Relaxed crystal structures

CaI2 (P42/mnm), relaxed in r2SCAN:
{"group": "P4_2/mnm", "cell": {"a": 7.424, "c": 4.66}, "sites": [["Ca", "2a", 0, 0, 0], ["I", "4f", 0.3009, 0.3009, 0]]}

SrCl2 (P42/mnm), relaxed in r2SCAN:
{"group": "P4_2/mnm", "cell": {"a": 6.71, "c": 4.475}, "sites": [["Sr", "2a", 0, 0, 0], ["Cl", "4f", 0.3047, 0.3047, 0]]}

SrCl2 (Pnnm), relaxed in r2SCAN:
{"group": "Pnnm", "cell": {"a": 6.605, "b": 6.684, "c": 4.474}, "sites": [["Sr", "2a", 0, 0, 0], ["Cl", "4g", 0.2692, 0.3423, 0]]}

Cs2Se (P42/mnm), relaxed in r2SCAN:
{"group": "P4_2/mnm", "cell": {"a": 7.979, "c": 5.765}, "sites": [["Se", "2a", 0, 0, 0], ["Cs", "4f", 0.3145, 0.3145, 0]]}

BaI2 (P42/mnm), relaxed in r2SCAN:
{"group": "P4_2/mnm", "cell": {"a": 8.035, "c": 5.294}, "sites": [["Ba", "2a", 0, 0, 0], ["I", "4f", 0.304, 0.304, 0]]}

SrBr2 (P42/mnm), relaxed in r2SCAN:
{"group": "P4_2/mnm", "cell": {"a": 7.108, "c": 4.668}, "sites": [["Sr", "2a", 0, 0, 0], ["Br", "4f", 0.3036, 0.3036, 0]]}

SrI2 (P42/mnm), relaxed in r2SCAN:
{"group": "P4_2/mnm", "cell": {"a": 7.723, "c": 4.951}, "sites": [["Sr", "2a", 0, 0, 0], ["I", "4f", 0.3017, 0.3017, 0]]}

Cs2O (P42/mnm), relaxed in r2SCAN:
{"group": "P4_2/mnm", "cell": {"a": 6.979, "c": 4.345}, "sites": [["O", "2a", 0, 0, 0], ["Cs", "4f", 0.3142, 0.3142, 0]]}

CaC2 (P42/mnm), relaxed in r2SCAN:
{"group": "P4_2/mnm", "cell": {"a": 4.401, "c": 5.329}, "sites": [["Ca", "2a", 0, 0, 0], ["C", "4f", 0.3997, 0.3997, 0]]}
